Relaxed crystal structures

ZrTiZnN (Cmcm), relaxed in r2SCAN:
{"group": "Cmcm", "cell": {"a": 3.179, "b": 16.812, "c": 4.175}, "sites": [["Zr", "4c", 0, 0.1088, 0.25], ["Ti", "4c", 0, 0.2854, 0.25], ["Zn", "4c", 0, 0.4595, 0.25], ["N", "4c", 0, 0.7036, 0.25]]}

ZrTiZnN (Cmcm), relaxed in r2SCAN:
{"group": "Cmcm", "cell": {"a": 3.104, "b": 16.655, "c": 4.442}, "sites": [["Ti", "4c", 0, 0.1106, 0.25], ["Zr", "4c", 0, 0.2932, 0.25], ["Zn", "4c", 0, 0.4636, 0.25], ["N", "4c", 0, 0.6938, 0.25]]}
